Relaxed point defects in GaAs (F-43m)

Each is one defect in a periodic cell, named by the atoms that it adds and removes. Nearby atoms may have rearranged, and its site needn't be the most stable one. Unless it was free, the lattice is the bulk crystal's, which may come from another functional.

One interstitial H atom (As5Ga5H), relaxed in r2SCAN+rVV10 with the lattice free:
11
Lattice="-5.739 -0.0172 0.0243 -2.8399 5.6536 -2.8096 -5.6937 2.77 -8.5289" pbc="T T T"
As -9.978 6.984 -9.858
Ga -8.527 5.573 -8.475
Ga -5.729 2.796 -8.41
As -9.957 4.158 -7.063
As -7.114 7.002 -7.041
Ga -5.575 5.634 -5.656
Ga -8.6 2.699 -5.648
H -8.154 5.392 -5.254
As -7.304 4.376 -4.357
Ga -5.678 2.786 -2.793
As -1.406 1.428 -1.38
